Relaxed structures from a DFT study of Si substituting for Co at the coincidence interface of B20 CoSi(001) with Ta-terminated WC-type TaN(0001)

They can include metastable forms and reference structures, such as a clean host or a free molecule. Learned potentials proposed many of the starting structures, and made any amorphous part.

A periodic cell (Co80N63Si80Ta84), relaxed in r2SCAN with the first 74 atoms held:
307
Lattice="8.7644 0 0 -4.3822 17.5288 0 -0.3116 -1.0505 22.454" pbc="T T T"
Co 3.882 3.992 0.503
Co -0.502 4.121 0.508
Co 3.947 8.681 0.545
Co -0.561 8.758 0.528
Si 7.466 1.862 0.631
Si 3.067 6.29 0.577
Si -1.336 6.476 0.585
Si 2.982 1.716 0.663
Si 3.086 10.933 0.671
Si -1.466 11.014 0.71
Co -0.606 13.179 0.732
Co -0.593 17.106 0.742
Co 4.016 17.264 0.721
Co 4.055 13.082 0.756
Si 3.081 15.164 0.82
Si 1.692 13.062 0.906
Si -1.637 15.138 0.925
Si 1.684 17.248 0.906
Si 1.688 8.6 0.998
Si 1.69 4.043 1.128
Si 6.053 4.155 1.085
Co 0.833 6.434 1.306
Co 5.19 6.435 1.349
Si 6.054 8.641 1.275
Co 0.816 10.894 1.315
Co 5.2 1.917 1.366
Co 0.803 1.946 1.489
Co 0.853 15.151 1.524
Si -2.711 17.23 1.525
Co 5.17 10.843 1.577
Si -2.705 12.961 1.594
Co -3.662 15.147 1.78
N -0.018 4.941 19.437
N -0.019 -0.039 19.543
N 2.909 -0.026 19.532
N 5.828 0.007 19.532
N 7.292 2.448 19.5
N 1.429 2.474 19.473
N 4.379 2.505 19.486
N 2.913 4.954 19.464
N 5.825 4.983 19.461
N -1.473 7.415 19.494
N 1.437 7.44 19.463
N 4.38 7.473 19.518
N 0.001 9.927 19.483
N 2.921 9.933 19.542
N -2.922 9.959 19.544
N -1.463 12.439 19.6
N 1.44 12.474 19.552
N 4.381 12.469 19.633
N -2.93 14.991 19.624
N 0.008 15.025 19.561
N 2.909 14.967 19.618
Ta -1.467 4.138 20.834
Ta 2.89 1.722 20.862
Ta 2.886 6.648 20.875
Ta -1.422 9.074 20.869
Ta 4.372 -0.806 21.004
Ta 7.263 -0.847 20.96
Ta 0.023 1.628 21.005
Ta 5.803 1.726 21.044
Ta 1.437 4.118 21.017
Ta 4.364 4.226 20.956
Ta 0.008 6.552 20.969
Ta 5.821 6.644 21.05
Ta 1.441 9.048 21.025
Ta 4.381 9.159 21.033
Ta 0.008 11.543 21.02
Ta 2.894 11.606 20.99
Ta -1.439 14.159 20.99
Ta 1.46 -0.855 21.132
Ta 1.414 14.095 21.057
Ta -2.907 11.592 21.153
Ta 4.412 14.145 21.185
Co -1.416 5.435 2.611
Co 2.976 5.397 2.643
Co 7.323 0.984 2.727
Si 3.864 3.232 2.721
Si -0.55 3.27 2.72
Si -0.505 7.729 2.707
Si 3.841 7.702 2.72
Co 2.932 9.837 2.707
Co 3.006 1.003 2.816
Co -1.401 9.888 2.75
Si -0.483 12.094 2.874
Si 3.807 12.07 2.917
Co 2.923 14.152 2.883
Si -0.503 16.378 2.944
Co -1.404 14.201 2.985
Si 3.777 16.425 2.965
Si 0.833 5.479 3.452
Si 5.218 5.475 3.469
Si 0.824 9.888 3.537
Si 5.222 1.034 3.573
Si 0.805 1.063 3.626
Co 1.715 3.211 3.59
Co 6.091 3.206 3.557
Co 1.706 7.643 3.582
Co 6.099 7.652 3.57
Si 5.206 9.873 3.63
Si 0.827 14.207 3.713
Co -2.672 11.996 3.793
Co 1.69 11.987 3.792
Si -3.58 14.217 3.824
Co 1.691 16.332 3.801
Co -2.678 16.355 3.825
Co 3.887 4.146 4.821
Co -0.5 4.158 4.812
Si -1.354 6.318 4.844
Si 7.377 1.896 4.945
Si 3.011 6.298 4.865
Co 3.88 8.537 4.897
Co -0.498 8.556 4.886
Si 3.002 1.891 4.956
Co -0.496 17.289 5.04
Co 3.869 17.29 5.04
Si -1.36 10.674 5.064
Si 2.999 10.656 5.059
Co -0.499 12.898 5.093
Co 3.863 12.886 5.09
Si -1.378 15.044 5.167
Si 2.985 15.029 5.15
Si 1.611 4.109 5.687
Si 6.019 4.088 5.668
Co 0.759 6.353 5.735
Co 5.155 6.373 5.718
Co 5.171 1.927 5.801
Co 0.757 1.967 5.807
Si 1.634 8.482 5.757
Si 6.035 8.49 5.773
Co 0.751 10.695 5.937
Co 5.134 10.709 5.942
Si -2.773 17.239 5.893
Si 1.626 17.214 5.896
Si -2.751 12.84 5.961
Si 1.628 12.829 5.952
Co -3.642 15.095 6.025
Co 0.754 15.081 6.015
Co -1.429 5.426 6.922
Si 3.788 3.245 6.98
Co 2.912 5.4 6.976
Co 7.32 1.041 7.119
Co 2.907 1.066 7.128
Si -0.588 3.281 7.069
Si 3.822 7.628 7.135
Si -0.571 7.628 7.17
Co 2.924 9.748 7.179
Co -1.443 9.759 7.188
Si -0.57 11.998 7.342
Co -1.467 14.17 7.304
Co 2.921 14.155 7.296
Si -0.581 16.433 7.298
Si 3.806 11.992 7.359
Si 3.783 16.416 7.354
Si 5.307 5.515 7.797
Co 6.124 3.158 7.912
Si 0.736 5.425 7.865
Si 0.715 1.105 7.951
Si 5.174 1.116 7.977
Co 1.584 3.244 8.02
Co 1.635 7.53 7.968
Co 6.096 7.573 8.034
Si 0.782 9.75 8.058
Si 5.184 9.795 8.057
Si 0.793 14.217 8.147
Co -2.739 16.444 8.146
Co -2.703 11.947 8.205
Co 1.663 11.902 8.179
Si -3.62 14.246 8.161
Co 1.676 16.382 8.181
Co 4.085 4.181 8.877
Co -0.715 4.2 9.164
Si 2.979 2.071 9.305
Si 2.934 6.146 9.253
Co 3.812 8.445 9.303
Co 3.808 -0.088 9.362
Co -0.558 8.435 9.426
Co 8.188 -0.081 9.507
Co -0.545 12.944 9.492
Co 3.813 12.924 9.528
Si -1.422 15.183 9.611
Si 2.95 10.524 9.701
Si -1.404 10.667 9.737
Si 7.301 2.044 9.855
Si -1.417 6.279 9.933
Si 2.941 15.08 9.858
Si 5.966 4.228 10.002
Co 5.001 2.157 10.111
Co 4.999 6.307 10.063
Si 5.918 -0.083 10.198
Si 1.622 0.052 10.165
Si 0.782 2.988 10.222
Co 0.838 5.852 10.171
Si 1.619 8.114 10.156
Si 5.937 8.386 10.164
Si -2.781 12.978 10.247
Co 0.762 10.469 10.316
Co 5.15 10.621 10.301
Si 1.579 12.763 10.253
Co 0.686 15.195 10.315
Co -3.579 15.277 10.322
Co 2.595 4.205 10.417
Ta 2.941 1.611 12.1
Ta 2.921 6.626 12.12
Ta -0.002 1.543 12.224
Ta 4.444 4.134 12.198
Ta 7.385 4.115 12.205
Ta -1.434 9.264 12.213
Ta -1.46 14.179 12.24
Ta 5.886 1.609 12.313
Ta 5.886 6.665 12.3
Ta 0.006 6.767 12.259
Ta 4.348 9.149 12.261
Ta 2.936 11.649 12.256
Ta 0.001 11.764 12.317
Ta 4.36 14.091 12.334
Ta 2.937 16.581 12.258
Ta 0 16.684 12.292
Ta 1.455 4.177 12.415
Ta 1.485 9.242 12.389
Ta -2.935 11.671 12.442
Ta 1.485 14.177 12.408
Ta -2.936 16.613 12.437
N 1.475 2.445 13.704
N 4.394 2.461 13.676
N 7.341 2.471 13.725
N -0.017 5.027 13.742
N 2.947 4.991 13.701
N 5.875 4.969 13.695
N -1.448 7.531 13.736
N 1.469 7.498 13.737
N 4.395 7.48 13.719
N -0.002 -0.071 13.787
N 5.847 -0.065 13.762
N 2.922 -0.042 13.765
N -0.006 10.034 13.771
N 2.947 10.001 13.79
N 5.842 9.976 13.768
N -1.46 12.515 13.818
N 1.458 12.483 13.81
N 4.388 12.47 13.849
N -2.927 14.945 13.809
N -0.007 15.002 13.777
N 2.938 14.973 13.827
Ta 2.927 1.631 15.141
Ta 4.393 4.137 15.125
Ta 7.311 4.141 15.143
Ta 2.93 6.649 15.135
Ta 0.005 1.625 15.168
Ta 5.85 1.627 15.172
Ta 1.464 4.14 15.175
Ta 5.848 6.648 15.159
Ta 0.001 6.662 15.164
Ta 4.387 9.146 15.192
Ta -1.459 9.159 15.18
Ta 1.465 9.155 15.206
Ta -0.001 11.663 15.229
Ta 2.923 11.654 15.231
Ta -1.46 14.157 15.233
Ta -2.919 16.648 15.24
Ta 0 16.659 15.206
Ta 2.922 16.651 15.214
Ta -2.918 11.653 15.262
Ta 4.383 14.146 15.262
Ta 1.461 14.154 15.253
N 2.919 -0.038 16.646
N 5.841 -0.038 16.649
N 1.459 2.46 16.604
N 4.382 2.467 16.595
N 7.305 2.458 16.607
N -0.002 4.971 16.596
N 2.927 4.972 16.587
N 5.84 4.971 16.588
N -1.466 7.473 16.611
N 1.463 7.473 16.61
N 4.383 7.474 16.612
N 0 9.98 16.646
N -0.004 -0.044 16.659
N 2.926 9.979 16.658
N 5.839 9.977 16.661
N -1.464 12.487 16.696
N 1.461 12.483 16.686
N 4.381 12.483 16.711
N -2.925 14.981 16.705
N -0.005 14.989 16.683
N 2.924 14.982 16.698
Ta 2.915 1.634 18.046
Ta -1.472 4.13 18.023
Ta 1.454 4.133 18.05
Ta 4.376 4.14 18.037
Ta -0.007 6.627 18.047
Ta 2.918 6.633 18.036
Ta -0.01 1.625 18.073
Ta 5.834 1.636 18.077
Ta 5.833 6.636 18.064
Ta -1.468 9.13 18.066
Ta 1.46 9.134 18.087
Ta 4.381 9.139 18.101
Ta -0.003 11.64 18.119
Ta 2.921 11.64 18.131
Ta -1.463 14.15 18.147
Ta 1.456 14.151 18.144
Ta -2.93 16.655 18.142
Ta -0.006 16.667 18.108
Ta 2.914 16.655 18.114
Ta -2.926 11.643 18.163
Ta 4.379 14.146 18.186

A slab (Co79N63Si81Ta84, net moment 1.6 μB), relaxed in r2SCAN with the first 74 atoms held:
307
Lattice="8.7644 0 0 -4.3822 17.5288 0 0 0 33.45" pbc="T T F"
N 7.292 2.448 13.733
N 1.429 2.474 13.706
N 4.379 2.505 13.719
N -0.018 4.941 13.67
N 2.913 4.954 13.697
N 5.825 4.983 13.695
N -1.473 7.415 13.727
N 1.437 7.44 13.696
N 0.001 9.927 13.716
N 5.828 0.007 13.765
N 4.38 7.473 13.751
N 2.921 9.933 13.775
N 5.842 9.959 13.778
N -1.463 12.439 13.833
N 1.44 12.474 13.785
N 0.008 15.025 13.794
N -1.473 17.503 13.765
N 4.363 17.49 13.776
N 4.381 12.469 13.867
N -2.93 14.991 13.857
N 2.909 14.967 13.851
Ta 2.89 1.722 15.095
Ta 7.297 4.138 15.067
Ta 2.886 6.648 15.109
Ta -1.422 9.074 15.103
Ta 0.023 1.628 15.238
Ta 1.437 4.118 15.25
Ta 4.364 4.226 15.189
Ta 0.008 6.552 15.202
Ta 2.894 11.606 15.223
Ta -1.439 14.159 15.224
Ta -0.01 16.723 15.237
Ta 2.881 16.682 15.194
Ta 5.803 1.726 15.277
Ta 5.821 6.644 15.283
Ta 1.441 9.048 15.258
Ta 4.381 9.159 15.267
Ta 0.008 11.543 15.253
Ta 1.414 14.095 15.29
Ta 5.857 11.592 15.386
Ta 4.412 14.145 15.418
Ta -2.922 16.674 15.365
Co 3.571 2.941 17.19
Co 7.95 3.071 17.195
Co 3.635 7.631 17.232
Co -0.873 7.708 17.216
Si 7.155 0.812 17.318
Si 2.756 5.24 17.264
Si 7.116 5.425 17.272
Si 2.671 0.666 17.35
Si 2.774 9.882 17.358
Si -1.777 9.964 17.398
Co 3.743 12.031 17.443
Co -0.918 12.128 17.419
Co -0.904 16.055 17.429
Co 3.705 16.214 17.409
Si 2.769 14.113 17.507
Si 1.381 12.011 17.594
Si -1.949 14.087 17.613
Si 1.373 16.198 17.593
Si 1.377 7.549 17.685
Si 1.378 2.992 17.815
Si 5.741 3.105 17.772
Co 0.522 5.383 17.993
Co 4.878 5.384 18.036
Si 5.742 7.591 17.963
Co 0.504 9.844 18.002
Co 4.888 0.867 18.053
Co 0.491 0.895 18.177
Co 0.541 14.1 18.211
Si -3.023 16.18 18.212
Co 4.858 9.792 18.264
Si 5.747 11.91 18.281
Co 4.791 14.097 18.467
Si 5.834 3.248 4.542
Ta 0.004 1.594 6.525
Ta 2.896 1.595 6.524
Ta 5.832 1.565 6.504
Ta 1.45 4.142 6.502
Ta 4.349 4.137 6.476
Ta 7.316 4.137 6.475
Ta 0.001 6.65 6.505
Ta 2.9 6.649 6.506
Ta 5.832 6.657 6.512
Ta -1.473 9.158 6.529
Ta 1.452 9.164 6.519
Ta 4.375 9.158 6.532
Ta -0.012 11.655 6.557
Ta 2.916 11.655 6.56
Ta 5.833 11.652 6.564
Ta -1.472 14.137 6.566
Ta 1.452 14.134 6.568
Ta 4.374 14.136 6.57
Ta -2.932 16.626 6.553
Ta -0.007 16.612 6.554
Ta 2.909 16.612 6.557
N 1.449 2.441 7.978
N 4.367 2.446 7.966
N 7.297 2.445 7.965
N 0.003 4.97 7.963
N 2.897 4.971 7.964
N 5.832 4.97 7.957
N -1.473 7.48 7.981
N 1.451 7.479 7.98
N 4.374 7.481 7.984
N -0.009 9.982 8.009
N 2.913 9.983 8.013
N 5.833 9.984 8.017
N -1.471 12.477 8.041
N 1.453 12.477 8.039
N 4.374 12.478 8.045
N -2.932 14.967 8.042
N -0.011 14.967 8.04
N 2.915 14.967 8.043
N 1.451 17.449 8.013
N -1.476 17.466 8.012
N 4.376 17.466 8.014
Ta -0.012 1.616 9.411
Ta 2.911 1.618 9.407
Ta 5.832 1.617 9.403
Ta 1.45 4.126 9.387
Ta 4.371 4.128 9.378
Ta 7.293 4.127 9.376
Ta -0.011 6.638 9.39
Ta 2.913 6.639 9.392
Ta 5.832 6.638 9.395
Ta -1.47 9.144 9.418
Ta 1.452 9.144 9.416
Ta 4.373 9.145 9.426
Ta -0.009 11.645 9.449
Ta -0.011 16.641 9.444
Ta 2.913 16.64 9.448
Ta 2.914 11.645 9.456
Ta 5.834 11.646 9.462
Ta -1.471 14.142 9.467
Ta 1.452 14.141 9.464
Ta 4.374 14.142 9.475
Ta -2.932 16.64 9.452
N 7.29 2.45 10.843
N 1.445 2.457 10.846
N 4.376 2.46 10.843
N -0.009 4.96 10.825
N 2.909 4.96 10.828
N 5.829 4.966 10.828
N -1.474 7.462 10.847
N 1.449 7.47 10.843
N 4.376 7.472 10.854
N -0.004 9.971 10.875
N 2.915 9.972 10.886
N 5.831 9.978 10.89
N -1.473 12.474 10.921
N 1.453 12.476 10.911
N 4.378 12.478 10.932
N -2.933 14.976 10.932
N -0.009 14.977 10.914
N 2.916 14.971 10.924
N -1.475 17.475 10.885
N 1.45 17.483 10.883
N 4.375 17.475 10.892
Ta -0.015 1.62 12.309
Ta 2.909 1.628 12.286
Ta 5.83 1.631 12.312
Ta 1.448 4.129 12.283
Ta 4.371 4.137 12.276
Ta 7.288 4.126 12.257
Ta -0.012 6.623 12.279
Ta 2.912 6.63 12.274
Ta 5.829 6.634 12.3
Ta -1.472 9.128 12.298
Ta 1.456 9.131 12.316
Ta 4.377 9.137 12.334
Ta -0.007 11.636 12.346
Ta 2.91 16.648 12.346
Ta -0.01 16.66 12.342
Ta 2.917 11.637 12.358
Ta 5.835 11.64 12.389
Ta -1.467 14.144 12.377
Ta 1.453 14.146 12.372
Ta 4.375 14.142 12.412
Ta -2.934 16.648 12.372
Co 2.655 4.352 19.347
Co 7.028 4.377 19.322
Si 3.555 2.197 19.442
Si 7.913 2.226 19.435
Si 3.533 6.638 19.414
Si -0.826 6.655 19.399
Co -1.704 8.825 19.431
Co 2.611 8.779 19.382
Co 2.622 17.489 19.43
Si -0.801 11.049 19.536
Co -1.683 17.504 19.518
Si 3.517 11.03 19.578
Co 2.608 13.117 19.559
Si -0.812 15.353 19.624
Si 3.49 15.408 19.643
Co -1.706 13.165 19.66
Si 0.516 4.416 20.176
Si 4.901 4.422 20.194
Si 0.51 8.821 20.215
Si 0.514 0.046 20.34
Si 4.909 0.028 20.294
Co 1.413 2.174 20.328
Co 5.786 2.164 20.298
Co 1.399 6.552 20.289
Co 5.794 6.568 20.281
Si 4.907 8.811 20.306
Co 1.398 10.927 20.427
Si 0.52 13.183 20.375
Co 5.794 10.95 20.452
Si 4.899 13.186 20.494
Co -2.974 15.34 20.508
Co 1.393 15.309 20.482
Co 3.605 3.112 21.587
Co 7.96 3.119 21.567
Si 2.71 5.236 21.617
Si 7.093 5.245 21.616
Co -0.782 7.48 21.576
Co 3.583 7.476 21.583
Si 2.721 0.883 21.711
Si 7.083 0.882 21.692
Si -1.648 9.62 21.699
Si 2.71 9.599 21.703
Co -0.77 11.862 21.729
Co 3.559 11.855 21.724
Co -0.773 16.271 21.73
Co 3.568 16.284 21.721
Si -1.661 14.023 21.818
Si 2.705 14.013 21.799
Si 1.339 3.063 22.451
Si 5.727 3.06 22.457
Co 0.467 5.292 22.495
Co 4.85 5.293 22.491
Si 1.346 7.426 22.454
Si 5.729 7.425 22.453
Co 0.466 0.929 22.57
Co 4.862 0.925 22.58
Co 0.47 9.661 22.566
Co 4.85 9.662 22.576
Si 1.344 11.799 22.577
Si 5.728 11.804 22.584
Si -3.052 16.225 22.582
Si 1.337 16.221 22.582
Co 0.476 14.055 22.667
Co 4.844 14.06 22.666
Co 2.649 4.364 23.779
Co 7.031 4.369 23.79
Co -1.73 8.728 23.812
Co 2.646 8.732 23.832
Co 2.665 0.003 23.871
Co 7.052 0.009 23.879
Si 3.554 2.237 23.91
Si 7.928 2.259 23.879
Si -0.837 6.596 23.864
Si 3.54 6.603 23.861
Co -1.732 13.12 23.919
Co 2.64 13.122 23.916
Si -0.837 10.966 23.951
Si 3.54 10.965 23.961
Si -0.848 15.378 23.975
Si 3.547 15.389 23.986
Si 4.892 4.446 24.648
Co 1.405 2.228 24.727
Si 0.521 4.434 24.683
Co 1.408 6.568 24.689
Co 5.787 6.588 24.68
Si 0.531 8.792 24.712
Si 4.912 8.802 24.716
Si 0.541 0.065 24.756
Si 4.927 0.077 24.788
Co 5.795 2.183 24.762
Co 1.403 10.943 24.781
Co 5.794 10.94 24.767
Si 0.519 13.166 24.788
Si 4.904 13.187 24.792
Co 1.418 15.318 24.777
Co -2.978 15.37 24.797
Co 3.569 3.14 25.997
Co 7.929 3.141 26.018
Co -0.832 7.507 25.977
Co 3.547 7.508 25.976
Co -0.78 16.321 26.048
Si 7.142 0.935 26.145
Co -0.845 11.862 26.057
Co 3.545 11.878 26.062
Co 3.516 16.315 26.101
Si 7.064 5.322 26.231
Si 2.761 0.939 26.255
Si 2.663 5.291 26.266
Si -1.707 9.632 26.293
Si 2.677 9.634 26.296
Si -1.721 14.033 26.317
Si 2.655 14.016 26.36
Si 5.72 3.291 26.789
Co 0.482 5.338 26.817
Co 4.855 5.374 26.761
Co 0.544 0.979 26.872
Si 1.342 3.163 26.885
Si 1.316 7.486 26.867
Si 5.693 7.503 26.865
Co 0.485 9.682 26.866
Co 4.871 9.694 26.875
Si 1.309 11.861 26.94
Si 5.682 11.877 26.938
Co 0.447 14.044 26.904
Co 4.862 14.116 26.905
Si 1.308 16.149 26.947
Si -3.038 16.297 26.943

A slab (Co79N63Si81Ta84, net moment 1.3 μB), relaxed in r2SCAN with the first 74 atoms held:
307
Lattice="8.7644 0 0 -4.3822 17.5288 0 0 0 33.45" pbc="T T F"
N 7.292 2.448 13.733
N 1.429 2.474 13.706
N 4.379 2.505 13.719
N -0.018 4.941 13.67
N 2.913 4.954 13.697
N 5.825 4.983 13.695
N -1.473 7.415 13.727
N 1.437 7.44 13.696
N 0.001 9.927 13.716
N 5.828 0.007 13.765
N 4.38 7.473 13.751
N 2.921 9.933 13.775
N 5.842 9.959 13.778
N -1.463 12.439 13.833
N 1.44 12.474 13.785
N 0.008 15.025 13.794
N -1.473 17.503 13.765
N 4.363 17.49 13.776
N 4.381 12.469 13.867
N -2.93 14.991 13.857
N 2.909 14.967 13.851
Ta 2.89 1.722 15.095
Ta 7.297 4.138 15.067
Ta 2.886 6.648 15.109
Ta -1.422 9.074 15.103
Ta 0.023 1.628 15.238
Ta 1.437 4.118 15.25
Ta 4.364 4.226 15.189
Ta 0.008 6.552 15.202
Ta 2.894 11.606 15.223
Ta -1.439 14.159 15.224
Ta -0.01 16.723 15.237
Ta 2.881 16.682 15.194
Ta 5.803 1.726 15.277
Ta 5.821 6.644 15.283
Ta 1.441 9.048 15.258
Ta 4.381 9.159 15.267
Ta 0.008 11.543 15.253
Ta 1.414 14.095 15.29
Ta 5.857 11.592 15.386
Ta 4.412 14.145 15.418
Ta -2.922 16.674 15.365
Co 3.571 2.941 17.19
Co 7.95 3.071 17.195
Co 3.635 7.631 17.232
Co -0.873 7.708 17.216
Si 7.155 0.812 17.318
Si 2.756 5.24 17.264
Si 7.116 5.425 17.272
Si 2.671 0.666 17.35
Si 2.774 9.882 17.358
Si -1.777 9.964 17.398
Co 3.743 12.031 17.443
Co -0.918 12.128 17.419
Co -0.904 16.055 17.429
Co 3.705 16.214 17.409
Si 2.769 14.113 17.507
Si 1.381 12.011 17.594
Si -1.949 14.087 17.613
Si 1.373 16.198 17.593
Si 1.377 7.549 17.685
Si 1.378 2.992 17.815
Si 5.741 3.105 17.772
Co 0.522 5.383 17.993
Co 4.878 5.384 18.036
Si 5.742 7.591 17.963
Co 0.504 9.844 18.002
Co 4.888 0.867 18.053
Co 0.491 0.895 18.177
Co 0.541 14.1 18.211
Si -3.023 16.18 18.212
Co 4.858 9.792 18.264
Si 5.747 11.91 18.281
Co 4.791 14.097 18.467
Ta -0.011 1.605 6.521
Ta 2.911 1.606 6.519
Ta 5.832 1.606 6.52
Ta 1.45 4.12 6.5
Ta 4.372 4.12 6.501
Ta 7.293 4.12 6.5
Ta -0.01 6.638 6.503
Ta 2.912 6.639 6.505
Ta 5.832 6.639 6.506
Ta 1.452 9.15 6.526
Ta -1.471 9.15 6.527
Ta 4.373 9.15 6.531
Ta -0.01 16.633 6.549
Ta 5.833 11.65 6.559
Ta -0.009 11.65 6.553
Ta 2.914 11.65 6.557
Ta -1.471 14.141 6.567
Ta 1.452 14.142 6.565
Ta 4.373 14.141 6.571
Ta -2.932 16.632 6.553
Ta 2.912 16.632 6.551
N 1.449 2.449 7.983
N 4.372 2.449 7.983
N 7.293 2.448 7.983
N -0.011 4.961 7.968
N 2.911 4.962 7.969
N 5.832 4.963 7.97
N -1.471 7.473 7.981
N 1.451 7.473 7.98
N 4.373 7.474 7.984
N -0.009 9.979 8.008
N 2.914 9.98 8.012
N 5.833 9.98 8.014
N -1.471 12.477 8.037
N 1.453 12.477 8.035
N 4.374 12.478 8.041
N -2.932 14.971 8.042
N -0.01 14.971 8.037
N 2.914 14.971 8.04
N -1.472 17.47 8.013
N 1.451 17.47 8.013
N 4.372 17.469 8.015
Ta -0.011 1.618 9.41
Ta 2.91 1.619 9.406
Ta 5.832 1.619 9.409
Ta 1.45 4.126 9.386
Ta 4.371 4.127 9.386
Ta 7.293 4.126 9.384
Ta -0.01 6.635 9.389
Ta 2.912 6.636 9.391
Ta 5.832 6.636 9.394
Ta -1.47 9.142 9.415
Ta 1.452 9.142 9.416
Ta 4.373 9.143 9.423
Ta -0.009 11.644 9.446
Ta -2.932 16.642 9.449
Ta -0.01 16.644 9.441
Ta 2.912 16.643 9.445
Ta 2.914 11.645 9.453
Ta 5.834 11.645 9.458
Ta -1.471 14.144 9.464
Ta 1.452 14.144 9.46
Ta 4.374 14.143 9.473
N 7.291 2.449 10.849
N 1.445 2.458 10.848
N 4.374 2.459 10.848
N -0.008 4.959 10.83
N 2.909 4.96 10.833
N 5.829 4.967 10.833
N -1.474 7.462 10.847
N 1.449 7.468 10.844
N 4.375 7.471 10.854
N -0.005 9.97 10.874
N 2.915 9.971 10.885
N 5.831 9.977 10.888
N -1.473 12.474 10.918
N 1.453 12.477 10.909
N 4.378 12.478 10.93
N -2.933 14.976 10.931
N -0.009 14.978 10.913
N 2.916 14.972 10.923
N -1.475 17.475 10.885
N 1.45 17.483 10.885
N 4.374 17.475 10.892
Ta -0.015 1.62 12.31
Ta 2.909 1.627 12.287
Ta 5.83 1.631 12.315
Ta 1.448 4.129 12.283
Ta 4.371 4.137 12.278
Ta 7.288 4.126 12.259
Ta -0.012 6.624 12.279
Ta 2.912 6.63 12.274
Ta 5.829 6.634 12.3
Ta -1.472 9.127 12.297
Ta 1.456 9.131 12.315
Ta 4.377 9.137 12.333
Ta -0.007 11.636 12.345
Ta 2.91 16.648 12.345
Ta -0.01 16.66 12.341
Ta 2.917 11.637 12.357
Ta 5.835 11.64 12.387
Ta -1.467 14.144 12.375
Ta 1.453 14.145 12.37
Ta 4.375 14.142 12.411
Ta -2.934 16.648 12.371
Co 2.657 4.354 19.345
Co 7.03 4.381 19.32
Si 3.553 2.197 19.436
Si 7.914 2.228 19.431
Si 3.535 6.641 19.412
Si -0.823 6.66 19.4
Co -1.703 8.827 19.434
Co 2.613 8.782 19.384
Co 2.62 17.486 19.427
Si -0.8 11.05 19.542
Co -1.683 17.502 19.515
Si 3.515 11.03 19.581
Co 2.607 13.116 19.562
Si -0.814 15.349 19.624
Si 3.486 15.404 19.644
Co -1.709 13.163 19.663
Si 0.518 4.42 20.172
Si 4.904 4.429 20.191
Si 0.51 8.827 20.217
Si 0.511 0.043 20.334
Si 4.909 0.024 20.287
Co 1.41 2.176 20.32
Co 5.788 2.167 20.289
Co 1.403 6.558 20.28
Co 5.797 6.574 20.28
Si 4.908 8.814 20.309
Co 1.399 10.932 20.435
Si 0.518 13.175 20.38
Co 5.795 10.952 20.46
Si 4.894 13.183 20.498
Co -2.978 15.334 20.508
Co 1.389 15.301 20.483
Co 3.603 3.118 21.572
Co 7.961 3.123 21.559
Si 2.715 5.241 21.612
Si 7.095 5.252 21.61
Co -0.787 7.486 21.577
Co 3.586 7.474 21.581
Si 2.715 0.881 21.695
Si 7.08 0.881 21.683
Si -1.653 9.62 21.712
Si 2.715 9.602 21.701
Co -0.779 11.864 21.745
Co 3.55 11.854 21.736
Co -0.773 16.27 21.727
Co 3.568 16.28 21.72
Si -1.667 14.021 21.825
Si 2.696 14.006 21.812
Si 1.339 3.067 22.439
Si 5.727 3.069 22.445
Si 1.355 7.426 22.436
Co 0.469 5.298 22.487
Co 4.858 5.302 22.499
Si 5.737 7.432 22.464
Co 0.463 0.927 22.557
Co 4.856 0.929 22.556
Co 0.469 9.668 22.567
Co 4.848 9.659 22.575
Si 1.339 11.797 22.602
Si 5.724 11.806 22.595
Si -3.057 16.216 22.578
Si 1.337 16.22 22.573
Co 0.472 14.05 22.673
Co 4.836 14.049 22.673
Co 2.652 4.37 23.777
Co 7.036 4.38 23.781
Co -1.719 8.731 23.849
Co 2.668 8.731 23.829
Co 2.654 0.003 23.855
Co 7.037 0.012 23.864
Si 3.543 2.249 23.867
Si 7.922 2.25 23.871
Si -0.841 6.591 23.874
Si 3.549 6.596 23.865
Co -1.722 13.127 23.928
Co 2.622 13.121 23.948
Si -0.839 10.976 23.978
Si 3.532 10.976 23.97
Si -0.848 15.383 23.973
Si 3.538 15.389 23.973
Si 0.539 8.742 24.622
Si 0.524 0.072 24.735
Si 4.902 0.08 24.733
Co 1.409 2.213 24.696
Co 5.793 2.22 24.703
Si 0.523 4.424 24.66
Si 4.915 4.435 24.672
Co 1.409 6.561 24.683
Co 5.791 6.583 24.718
Si 4.905 8.79 24.71
Co 5.769 10.959 24.785
Si 0.496 13.188 24.808
Si 4.908 13.183 24.805
Co -2.974 15.355 24.791
Co 1.408 15.366 24.777
Co 1.376 10.882 24.871
Co 3.557 3.14 25.965
Co 7.931 3.151 25.972
Co -0.741 7.546 26.015
Co 3.544 7.495 26.007
Co -0.832 16.312 26.044
Co -0.781 11.819 26.14
Co 3.553 11.878 26.106
Co 3.553 16.316 26.052
Si 2.671 5.23 26.232
Si -1.793 9.584 26.199
Si 2.759 9.622 26.216
Si 2.675 0.93 26.277
Si 7.057 0.937 26.278
Si 7.048 5.285 26.27
Si -1.692 14.047 26.341
Si 2.708 14.12 26.311
Co 4.871 0.993 26.849
Co 0.469 5.287 26.817
Co 4.863 5.327 26.817
Co 0.489 0.98 26.852
Si 1.318 3.124 26.86
Si 5.696 3.146 26.864
Si 1.401 7.332 26.891
Si 5.7 7.465 26.919
Co 4.881 9.676 26.9
Co 4.889 14.116 26.915
Co 0.491 14.158 26.874
Si -3.062 16.309 26.925
Si 1.314 16.33 26.92
Si 0.427 9.844 26.971
Si 5.711 11.878 26.964
Si 1.432 12.102 26.981
